Relaxed structures: Rb12Zn6PTe11

A second P atom was put on Te sites at different distances from the first, in P-doped Rb2ZnTe2. All runs used one cell of 30 atoms, in which the atoms and the lattice relaxed.

Rb12Zn6PTe11 (P1), spin-polarized, relaxed in HSE06:
30
Lattice="3.7908 -7.3097 -3.5229 -3.792 -7.3086 3.5194 -7.5813 -0.0041 -14.0829" pbc="T T T"
Zn -3.687 -7.257 -15.714
Te -5.23 -8.859 -14.079
Rb -6.315 -5.285 -14.077
Zn -3.702 -7.259 -12.453
P -6.23 -13.311 -10.558
Rb -6.155 -9.455 -10.613
Te -2.372 -8.805 -10.601
Te -5.176 -5.817 -10.631
Rb -5.176 -2.148 -10.565
Te -9.936 -8.805 -10.521
Rb -8.95 -5.24 -10.491
Zn -3.788 -7.302 -8.849
Rb -5.173 -12.533 -7.125
Te -5.225 -8.784 -7.079
Te -2.397 -5.799 -7.07
Rb -6.256 -5.228 -7.077
Rb -1.361 -9.374 -7.05
Rb -2.426 -2.074 -7.043
Zn -3.805 -7.292 -5.302
Rb -2.426 -12.523 -3.5
Rb 1.387 -9.357 -3.47
Te -2.401 -8.787 -3.528
Te -5.217 -5.798 -3.535
Rb -1.369 -5.217 -3.521
Te -1.407 -1.48 -3.489
Te 2.432 -5.791 -3.443
Zn -3.808 -7.295 -1.754
Rb -1.372 -9.374 0.011
Te -2.416 -5.789 0.015
Zn -3.779 -7.3 1.812

Rb12Zn6PTe11 (P1), spin-polarized, relaxed in PBEsol:
30
Lattice="3.7182 -7.1987 -3.4715 -3.718 -7.1961 3.4664 -7.435 -0.0048 -13.8745" pbc="T T T"
Zn -3.605 -7.139 -15.462
Te -5.14 -8.741 -13.873
Rb -6.16 -5.206 -13.868
Zn -3.622 -7.145 -12.287
Rb -6.025 -9.342 -10.456
Te -5.089 -5.731 -10.477
P -6.104 -13.091 -10.4
Te -9.743 -8.679 -10.363
Te -2.325 -8.685 -10.446
Rb -5.082 -2.103 -10.407
Rb -8.784 -5.169 -10.325
Zn -3.719 -7.193 -8.716
Rb -5.088 -12.352 -7.034
Te -5.129 -8.668 -6.971
Te -2.347 -5.692 -6.97
Rb -6.153 -5.171 -6.973
Rb -1.347 -9.22 -6.947
Rb -2.37 -2.032 -6.937
Zn -3.73 -7.177 -5.224
Rb -2.369 -12.336 -3.452
Te -2.343 -8.664 -3.477
Te -5.123 -5.692 -3.484
Rb -1.349 -5.144 -3.47
Rb 1.375 -9.206 -3.42
Te 2.382 -5.691 -3.39
Te -1.388 -1.467 -3.438
Zn -3.731 -7.179 -1.73
Rb -1.353 -9.217 0.01
Te -2.358 -5.681 0.014
Zn -3.703 -7.183 1.78

Rb12Zn6PTe11 (P1), spin-polarized, relaxed in r2SCAN:
30
Lattice="3.7726 -7.2996 -3.5077 -3.7695 -7.2953 3.5022 -7.5405 -0.0037 -14.018" pbc="T T T"
Zn -3.66 -7.242 -15.634
Te -5.203 -8.85 -14.016
Rb -6.254 -5.269 -14.013
Zn -3.678 -7.246 -12.403
Rb -6.119 -9.465 -10.561
Te -2.358 -8.794 -10.551
Te -5.153 -5.812 -10.582
P -6.202 -13.293 -10.509
Te -9.879 -8.789 -10.474
Rb -5.152 -2.136 -10.513
Rb -8.901 -5.232 -10.439
Zn -3.769 -7.291 -8.809
Rb -5.149 -12.514 -7.098
Rb -1.359 -9.358 -7.019
Te -5.196 -8.774 -7.044
Te -2.383 -5.785 -7.041
Rb -6.236 -5.228 -7.047
Rb -2.408 -2.07 -7.008
Zn -3.782 -7.276 -5.278
Rb -2.404 -12.5 -3.485
Rb 1.387 -9.344 -3.46
Te -2.382 -8.772 -3.514
Te -5.188 -5.783 -3.519
Rb -1.359 -5.207 -3.507
Te -1.401 -1.477 -3.474
Te 2.421 -5.781 -3.43
Zn -3.782 -7.278 -1.747
Rb -1.365 -9.355 0.008
Te -2.393 -5.774 0.014
Zn -3.753 -7.283 1.8

Rb6Zn3PTe5 (P-1), close pair, relaxed in HSE06:
{"group": "P-1", "cell": {"a": 8.883, "b": 8.924, "c": 16.001, "alpha": 96.94, "beta": 103.08, "gamma": 107.27}, "sites": [["P", "2i", 0.1337, 0.0036, 0.5509], ["Rb", "2i", 0.0541, 0.3443, 0.6019], ["Rb", "2i", 0.1235, 0.4254, 0.8859], ["Rb", "2i", 0.1599, 0.9084, 0.7694], ["Rb", "2i", 0.2704, 0.9772, 0.0609], ["Rb", "2i", 0.423, 0.774, 0.5585], ["Rb", "2i", 0.4625, 0.6929, 0.2868], ["Te", "2i", 0.1173, 0.3092, 0.1017], ["Te", "2i", 0.1966, 0.9468, 0.2824], ["Te", "2i", 0.2228, 0.3969, 0.3945], ["Te", "2i", 0.4136, 0.6511, 0.7688], ["Te", "2i", 0.4715, 0.2757, 0.9351], ["Zn", "2i", 0.1308, 0.097, 0.4208], ["Zn", "2i", 0.2787, 0.252, 0.2519], ["Zn", "2i", 0.4243, 0.4154, 0.0828]]}

Rb6Zn3PTe5 (P-1), close pair, relaxed in PBEsol:
{"group": "P-1", "cell": {"a": 8.771, "b": 8.774, "c": 15.692, "alpha": 103.71, "beta": 96.57, "gamma": 107.35}, "sites": [["P", "2i", 0.4976, 0.3659, 0.9464], ["Rb", "2i", 0.0728, 0.3741, 0.6146], ["Rb", "2i", 0.1535, 0.4459, 0.8994], ["Rb", "2i", 0.1912, 0.9662, 0.7875], ["Rb", "2i", 0.2791, 0.9225, 0.0563], ["Rb", "2i", 0.4089, 0.6566, 0.2693], ["Rb", "2i", 0.4785, 0.7707, 0.5619], ["Te", "2i", 0.1021, 0.2741, 0.1042], ["Te", "2i", 0.1545, 0.9117, 0.2674], ["Te", "2i", 0.1899, 0.3834, 0.3987], ["Te", "2i", 0.2258, 0.028, 0.5649], ["Te", "2i", 0.4426, 0.6977, 0.7837], ["Zn", "2i", 0.085, 0.0754, 0.4169], ["Zn", "2i", 0.2496, 0.2199, 0.2472], ["Zn", "2i", 0.4037, 0.365, 0.0775]]}

Rb6Zn3PTe5 (P-1), close pair, relaxed in r2SCAN:
{"group": "P-1", "cell": {"a": 8.88, "b": 8.892, "c": 15.848, "alpha": 96.3, "beta": 103.6, "gamma": 107.48}, "sites": [["P", "2i", 0.1346, 0.0038, 0.5529], ["Rb", "2i", 0.0542, 0.3474, 0.6001], ["Rb", "2i", 0.1245, 0.4274, 0.8847], ["Rb", "2i", 0.1594, 0.9093, 0.7701], ["Rb", "2i", 0.2707, 0.9775, 0.0621], ["Rb", "2i", 0.4243, 0.7786, 0.5544], ["Rb", "2i", 0.4647, 0.6918, 0.2871], ["Te", "2i", 0.1175, 0.3092, 0.1014], ["Te", "2i", 0.1963, 0.9436, 0.2841], ["Te", "2i", 0.2237, 0.3957, 0.3951], ["Te", "2i", 0.4134, 0.6538, 0.767], ["Te", "2i", 0.4722, 0.2759, 0.9357], ["Zn", "2i", 0.1307, 0.0954, 0.4218], ["Zn", "2i", 0.2792, 0.2501, 0.2529], ["Zn", "2i", 0.4246, 0.4149, 0.0833]]}

Rb6Zn3PTe5 (P1), middle pair, spin-polarized, relaxed in HSE06:
30
Lattice="3.774 -7.2952 -3.4861 -3.787 -7.3058 3.4945 -7.5545 0.0011 -13.954" pbc="T T T"
Zn -3.668 -7.251 -15.51
Te -5.164 -8.875 -13.86
Rb -6.28 -5.304 -13.899
Zn -3.564 -7.3 -12.204
Rb -6.25 -9.384 -10.488
P -2.444 -8.623 -10.507
Te -5.192 -5.746 -10.518
P -6.214 -13.283 -10.393
Te -9.935 -8.819 -10.399
Rb -8.934 -5.252 -10.362
Rb -5.153 -2.119 -10.398
Zn -3.691 -7.342 -8.895
Rb -5.188 -12.443 -7.065
Rb -1.385 -9.375 -7.058
Te -5.2 -8.763 -7.071
Rb -6.157 -5.132 -7.055
Te -2.369 -5.797 -7.043
Rb -2.454 -2.075 -7.016
Zn -3.792 -7.29 -5.291
Rb -2.429 -12.513 -3.458
Te -2.404 -8.794 -3.517
Te -5.24 -5.817 -3.532
Rb -1.362 -5.226 -3.49
Te -1.428 -1.496 -3.472
Rb 1.382 -9.365 -3.404
Te 2.406 -5.801 -3.378
Zn -3.814 -7.31 -1.749
Rb -1.374 -9.384 0.021
Te -2.424 -5.805 0.018
Zn -3.791 -7.312 1.809

Rb6Zn3PTe5 (P1), middle pair, spin-polarized, relaxed in PBEsol:
30
Lattice="3.6974 -7.182 -3.4448 -3.7076 -7.1834 3.4368 -7.4019 -0.0132 -13.7598" pbc="T T T"
Zn -3.574 -7.154 -15.297
Te -5.072 -8.76 -13.687
Rb -6.104 -5.227 -13.718
Zn -3.501 -7.208 -12.029
P -2.429 -8.521 -10.379
Te -5.107 -5.667 -10.377
Rb -6.074 -9.302 -10.341
Te -9.722 -8.704 -10.264
P -6.126 -13.074 -10.242
Rb -8.751 -5.198 -10.219
Rb -5.049 -2.081 -10.239
Zn -3.603 -7.24 -8.787
Rb -5.087 -12.274 -6.985
Rb -1.372 -9.21 -6.987
Te -5.099 -8.631 -6.972
Te -2.328 -5.678 -6.955
Rb -6.054 -5.048 -6.96
Rb -2.439 -2.011 -6.917
Zn -3.714 -7.167 -5.223
Te -2.343 -8.667 -3.48
Te -5.13 -5.697 -3.486
Rb -1.336 -5.151 -3.453
Rb -2.369 -12.317 -3.427
Rb 1.366 -9.212 -3.375
Te -1.404 -1.486 -3.426
Te 2.365 -5.7 -3.342
Zn -3.727 -7.188 -1.735
Rb -1.348 -9.219 0.009
Te -2.351 -5.695 0.007
Zn -3.701 -7.192 1.768

Rb6Zn3PTe5 (P1), middle pair, spin-polarized, relaxed in r2SCAN:
30
Lattice="3.7505 -7.2822 -3.4739 -3.7643 -7.2905 3.4765 -7.5076 -0.0049 -13.893" pbc="T T T"
Zn -3.634 -7.247 -15.442
Te -5.132 -8.869 -13.806
Rb -6.215 -5.291 -13.848
Zn -3.533 -7.292 -12.149
P -2.452 -8.608 -10.465
Te -5.167 -5.74 -10.476
Rb -6.184 -9.406 -10.44
Te -9.865 -8.81 -10.356
P -6.198 -13.268 -10.348
Rb -8.877 -5.256 -10.322
Rb -5.12 -2.113 -10.343
Zn -3.668 -7.331 -8.865
Rb -5.162 -12.43 -7.033
Rb -1.388 -9.354 -7.04
Te -5.174 -8.744 -7.038
Te -2.359 -5.78 -7.015
Rb -6.144 -5.115 -7.024
Rb -2.459 -2.061 -6.984
Zn -3.772 -7.272 -5.271
Te -2.388 -8.78 -3.508
Te -5.209 -5.799 -3.515
Rb -1.357 -5.218 -3.48
Te -1.42 -1.497 -3.457
Rb -2.409 -12.488 -3.444
Rb 1.377 -9.351 -3.398
Te 2.396 -5.792 -3.369
Zn -3.787 -7.296 -1.744
Rb -1.364 -9.364 0.014
Te -2.398 -5.794 0.014
Zn -3.761 -7.3 1.797

Rb6Zn3PTe5 (P-1), far pair, spin-polarized, relaxed in HSE06:
{"group": "P-1", "cell": {"a": 8.919, "b": 8.93, "c": 15.87, "alpha": 98.19, "beta": 98.07, "gamma": 109.5}, "sites": [["P", "2i", 0.3739, 0.1959, 0.3956], ["Rb", "2i", 0.0213, 0.7396, 0.9364], ["Rb", "2i", 0.0813, 0.8049, 0.2226], ["Rb", "2i", 0.2344, 0.5267, 0.4429], ["Rb", "2i", 0.3154, 0.5987, 0.7233], ["Rb", "2i", 0.3551, 0.0618, 0.602], ["Rb", "2i", 0.4291, 0.1445, 0.894], ["Te", "2i", 0.0199, 0.2244, 0.5628], ["Te", "2i", 0.0678, 0.8546, 0.7281], ["Te", "2i", 0.2749, 0.4811, 0.9403], ["Te", "2i", 0.3139, 0.1081, 0.1115], ["Te", "2i", 0.3559, 0.562, 0.2339], ["Zn", "2i", 0.0977, 0.0909, 0.4163], ["Zn", "2i", 0.2556, 0.2498, 0.2623], ["Zn", "2i", 0.4169, 0.4174, 0.0868]]}

Rb6Zn3PTe5 (P-1), far pair, spin-polarized, relaxed in PBEsol:
{"group": "P-1", "cell": {"a": 8.767, "b": 8.781, "c": 15.619, "alpha": 98.34, "beta": 98.25, "gamma": 109.53}, "sites": [["P", "2i", 0.3764, 0.1948, 0.3957], ["Rb", "2i", 0.02, 0.7394, 0.936], ["Rb", "2i", 0.0845, 0.8084, 0.2246], ["Rb", "2i", 0.2402, 0.5274, 0.4447], ["Rb", "2i", 0.3169, 0.5988, 0.7229], ["Rb", "2i", 0.3567, 0.0587, 0.6011], ["Rb", "2i", 0.4287, 0.1455, 0.8941], ["Te", "2i", 0.0206, 0.2246, 0.5629], ["Te", "2i", 0.0696, 0.8538, 0.7282], ["Te", "2i", 0.2727, 0.4811, 0.9397], ["Te", "2i", 0.314, 0.1069, 0.1112], ["Te", "2i", 0.3547, 0.5626, 0.2339], ["Zn", "2i", 0.1014, 0.0927, 0.4161], ["Zn", "2i", 0.2564, 0.2497, 0.2639], ["Zn", "2i", 0.4171, 0.4175, 0.0867]]}

Rb6Zn3PTe5 (P-1), far pair, spin-polarized, relaxed in r2SCAN:
{"group": "P-1", "cell": {"a": 8.884, "b": 8.906, "c": 15.793, "alpha": 98.21, "beta": 98.1, "gamma": 109.64}, "sites": [["P", "2i", 0.3731, 0.1953, 0.3951], ["Rb", "2i", 0.0214, 0.7394, 0.9366], ["Rb", "2i", 0.0839, 0.8069, 0.2238], ["Rb", "2i", 0.2371, 0.5267, 0.4441], ["Rb", "2i", 0.3155, 0.5985, 0.7233], ["Rb", "2i", 0.3567, 0.0602, 0.6015], ["Rb", "2i", 0.4291, 0.1449, 0.8943], ["Te", "2i", 0.0203, 0.2243, 0.5629], ["Te", "2i", 0.0685, 0.8544, 0.7281], ["Te", "2i", 0.274, 0.4806, 0.94], ["Te", "2i", 0.314, 0.1082, 0.1114], ["Te", "2i", 0.3558, 0.5621, 0.234], ["Zn", "2i", 0.0988, 0.0915, 0.4162], ["Zn", "2i", 0.2557, 0.2499, 0.2629], ["Zn", "2i", 0.417, 0.4176, 0.0868]]}
